Relaxed structures: Pm-3m YMg(110) on Pm-3m ThTe(110)

2 cells of YMg(110) on 2 of ThTe(110), with [1-1-1] along [1-11]; the film is strained by +1.3% and +1.3% in the plane and −0.4% along its normal. The learned potential PET-MAD placed the film on the substrate, for up to three pairs of terminations. DFT then relaxed up to 6 Å on each side of the interface, with the rest of the substrate held and the rest of the film rigid, and the same atoms of each slab alone.

The interface (10 Mg, 10 Te, 10 Th and 10 Y atoms), relaxed in r2SCAN+rVV10:
40
Lattice="3.852 5.4475 0 -3.852 5.4475 0 0 0 38.4" pbc="T T F"
Te 1.916 2.73 7.084
Te 1.916 8.178 7.084
Th -0.014 5.456 7.422
Th 3.838 5.456 7.422
Th -0.005 2.727 9.9
Th -0.005 8.175 9.9
Te -1.932 5.449 9.958
Te 1.92 5.449 9.958
Th 0 0 12.637
Te -1.926 2.724 12.637
Te 1.926 2.724 12.637
Th 0 5.448 12.637
Te -1.926 5.447 15.305
Te 1.926 5.447 15.305
Th 0.001 2.723 15.381
Th 0.001 8.17 15.381
Th -3.85 5.448 18.029
Th 0.002 5.448 18.029
Te -1.924 2.723 18.092
Te -1.924 8.17 18.092
Y 0.002 2.74 20.722
Y 0.002 8.187 20.722
Mg -1.924 5.462 20.898
Mg 1.929 5.462 20.899
Mg -1.923 2.738 23.364
Mg 1.929 2.739 23.364
Y 0.002 5.462 23.45
Y 0.004 0.015 23.45
Y 0.003 2.737 26.099
Mg -1.923 5.461 26.099
Mg 1.929 5.461 26.099
Y 0.003 8.185 26.099
Mg -1.921 2.74 28.72
Mg 1.93 2.74 28.72
Y -0.001 0.014 28.79
Y -0.001 5.461 28.79
Y 0 2.729 31.285
Y 0 8.177 31.285
Mg -1.926 5.455 31.436
Mg 1.926 5.455 31.436

The strained slab of Pm-3m YMg(110) alone (10 Mg and 10 Y atoms), relaxed in r2SCAN+rVV10:
20
Lattice="3.852 5.4475 0 -3.852 5.4475 0 0 0 24" pbc="T T F"
Mg -1.919 5.448 6.653
Mg 1.928 5.449 6.654
Y 0.005 2.721 6.824
Y 0.005 8.172 6.823
Y 0.003 0.006 9.305
Y 0.003 5.454 9.307
Mg -1.919 2.731 9.398
Mg -1.919 8.178 9.398
Y 0.007 2.73 12.009
Mg -1.919 5.454 12.009
Mg 1.933 5.454 12.009
Y 0.007 8.178 12.009
Mg -1.918 2.733 14.63
Mg -1.918 8.181 14.63
Y 0.003 0.007 14.7
Y 0.003 5.454 14.7
Y 0.004 2.723 17.195
Y 0.004 8.17 17.195
Mg -1.922 5.448 17.346
Mg 1.93 5.448 17.346
